Relaxed surfaces of Cu2CdGeO4 (C2/c)

Miller indices refer to the conventional cell with roughly a = 12.0 Å, b = 6.6 Å, c = 5.2 Å, beta = 107.5°. A slab's termination, or an adsorbate's site, needn't be the most stable one. Unless it was free, the lattice is the bulk crystal's, which may come from another functional.

A (001) slab (6 Cd, 12 Cu, 6 Ge and 24 O atoms), relaxed in r2SCAN:
48
Lattice="6.5122 0 0 -3.2561 5.8808 0 0 0 28.5234" pbc="T T F"
O 0.579 5.691 7.267
O -2.092 5.504 7.557
Cd 5.777 0.667 7.796
Cu 0.907 3.907 7.755
Ge 2.506 0.736 8.07
O 1.216 2.095 8.055
Cu 4.191 3.825 8.182
O 3.916 2.074 8.632
O 2.613 0.407 9.883
O 5.453 0.407 10.064
Cd 0.777 1.817 10.348
Ge 4.068 1.592 10.466
Cu -0.963 4.567 10.482
Cu 2.47 4.576 10.636
O -1.123 2.817 10.931
O 2.695 2.809 11.146
O 3.885 1.019 12.297
O 1.188 0.992 12.52
Cu 0.866 5.133 12.773
Cd -0.728 2.057 13.036
Ge 2.513 2.221 12.988
Cu -2.285 5.147 13.086
O 1.129 3.425 13.332
O 3.89 3.42 13.687
O 2.623 1.696 14.837
O 5.384 1.691 15.191
Cu -0.971 5.85 15.437
Ge 3.999 2.896 15.536
Cd 0.728 3.06 15.487
Cu 2.39 5.864 15.75
O -1.188 4.124 16.003
O 2.627 4.098 16.227
O 3.817 2.307 17.378
O 1.123 2.299 17.592
Cu 4.042 0.54 17.887
Cu 0.963 0.549 18.041
Ge 2.444 3.524 18.057
Cd -0.777 3.299 18.175
O 1.06 4.71 18.459
O 3.899 4.709 18.64
O 2.596 3.043 19.891
Cu 2.321 1.291 20.341
O -1.216 3.021 20.468
Ge 4.006 4.381 20.454
Cd 0.735 4.449 20.727
Cu 5.605 1.209 20.768
O -1.164 5.493 20.966
O 2.677 5.306 21.256

A (11-1) slab (6 Cd, 12 Cu, 6 Ge and 24 O atoms), relaxed in r2SCAN:
48
Lattice="6.722 0 0 -2.4485 7.1935 0 0 0 25.9327" pbc="T T F"
O 3.095 4.077 7.357
Cd 1.216 2.88 7.487
Cu 4.557 3.023 7.762
O 6.004 1.912 7.885
O 0.928 4.904 8.467
O 4.302 6.384 8.46
Ge 2.734 5.377 8.59
Cu -0.73 5.658 8.559
O 1.367 1.539 9.32
O 2.201 7.106 9.328
Cu 2.981 0.702 9.375
Ge 6.354 0.833 9.363
O 2.944 4.516 10.162
Cu 4.34 3.357 10.435
Cd 0.912 3.515 10.41
O 5.778 2.229 10.661
O 6.696 0.072 11.189
Cd 2.168 6.141 11.493
Cu -1.111 6.102 11.614
O 0.284 4.99 11.987
Ge 6.198 1.477 12.404
Cu 2.836 1.648 12.548
O 1.158 2.429 12.469
O 4.463 0.818 12.624
O 2.462 4.677 13.309
Cu 4.088 3.847 13.384
O -0.956 3.066 13.464
Ge 0.727 4.018 13.529
O -0.081 0.505 13.946
Cu -1.135 6.586 14.319
Cd 2.308 6.547 14.439
O 0.229 5.423 14.743
O 1.147 3.266 15.272
Cd 6.013 1.98 15.522
Cu 2.585 2.138 15.497
O 3.981 0.979 15.771
O -1.164 3.956 16.613
Ge 0.571 4.662 16.57
Cu 3.944 4.793 16.557
O 2.275 5.583 16.605
Ge 4.19 0.118 17.343
Cu -1.516 7.03 17.374
O 5.996 0.591 17.465
O 0.174 6.305 17.472
O 0.921 3.583 18.048
Cu 2.367 2.472 18.171
Cd 5.709 2.615 18.445
O 3.83 1.418 18.576

A (22-3) slab (14 Cd, 28 Cu, 14 Ge and 56 O atoms), relaxed in r2SCAN:
112
Lattice="6.722 0 0 -1.7426 18.8456 0 0 0 25.2438" pbc="T T F"
O 1.848 16.329 6.613
Cu 0.128 16.738 7.25
Cd 1.244 2.246 7.279
O 3.123 3.425 7.416
O 4.989 17.237 7.443
O 6.02 1.18 7.502
Ge 3.307 16.54 7.515
Cu 4.578 2.308 7.598
O 3.448 14.994 8.419
O 0.939 4.032 8.614
Cd 1.398 14.101 8.664
O 2.954 17.834 8.729
O 1.399 0.586 8.818
Cd 5.414 9.253 8.786
O -0.3 12.867 8.844
Cu 4.953 13.937 8.813
Ge 4.674 18.743 8.775
Ge 2.746 4.449 8.898
Cu 6.004 4.742 8.912
O 0.579 10.343 8.888
Cu 1.268 18.602 8.925
O 4.307 5.429 9.015
O 3.515 8.176 8.978
Cu 2.03 9.247 9.072
O 2.212 5.919 10.045
Cu 4.299 2.008 10.248
O 2.914 3.202 10.209
Cu 0.54 6.699 10.221
Ge 3.899 6.89 10.242
Ge 0.133 11.61 10.186
O 5.816 0.955 10.284
Cd 0.809 2.379 10.28
O 5.646 7.533 10.287
O 5.103 10.936 10.284
O 5.072 17.577 10.314
Cu 3.507 11.778 10.42
O 1.86 12.588 10.461
Cd 3.291 16.12 10.463
Cu -0.206 16.423 10.479
O 1.17 15.237 10.609
O 0.568 10.435 11.621
O -0.234 13.001 11.64
Cu 1.97 9.254 11.691
O 2.733 17.969 11.744
O 3.355 8.008 11.775
Cd 5.374 9.227 11.817
Cu 4.824 13.743 11.801
Ge 4.455 18.682 11.821
Cd 2.42 4.475 11.946
O 4.286 5.774 11.878
Ge 1.444 13.828 11.893
Cu 1.115 18.835 11.863
O 3.195 14.521 11.985
O 1.168 0.764 12.066
Cu 5.695 4.61 12.052
O 0.341 3.412 12.187
O 4.841 17.344 13.056
O 5.757 1.147 13.178
Cu -0.513 16.146 13.192
O 1.987 6.235 13.259
Cd 2.763 16.281 13.298
Cu 4.067 1.921 13.38
Ge 0.727 2.074 13.422
Ge 3.738 6.929 13.35
Cu 0.358 7.014 13.443
Cd -0.192 11.53 13.427
O 0.896 14.982 13.366
O 2.449 2.787 13.5
O 1.827 12.748 13.469
O 5.416 7.755 13.604
O 4.614 10.322 13.623
Cu 3.212 11.502 13.553
O 4.012 5.519 14.635
Cu 5.388 4.333 14.764
Cd 1.892 4.637 14.78
O 3.322 8.168 14.782
Cu 1.675 8.978 14.824
O 0.11 3.18 14.929
O 1.109 0.955 14.96
O 0.079 9.82 14.96
O -0.463 13.223 14.957
Ge 1.283 13.866 15.001
Cu 4.642 14.057 15.023
O 2.268 17.554 15.035
Cd 4.373 18.377 14.964
Cu 0.883 18.748 14.996
Ge 5.049 9.147 15.058
O 2.97 14.838 15.199
Cu 3.152 11.509 16.172
O 0.876 15.328 16.229
Cu 3.914 2.154 16.319
O 1.667 12.581 16.266
Cu -0.822 16.014 16.332
Ge 2.436 16.307 16.346
O 5.525 1.324 16.426
Cu 0.229 6.82 16.431
O 5.482 7.889 16.4
O 4.603 10.413 16.356
Ge 0.508 2.014 16.469
O 2.228 2.922 16.515
Cd -0.232 11.503 16.458
Cd 3.784 6.655 16.58
O 4.243 16.724 16.63
O 1.734 5.762 16.825
Cu 0.605 18.448 17.646
O 0.904 0.73 17.741
Ge 1.875 4.217 17.728
O 0.194 3.52 17.801
O 2.059 17.331 17.828
Cu 5.054 4.018 17.994
Cd 3.938 18.51 17.964
O 3.334 4.427 18.63
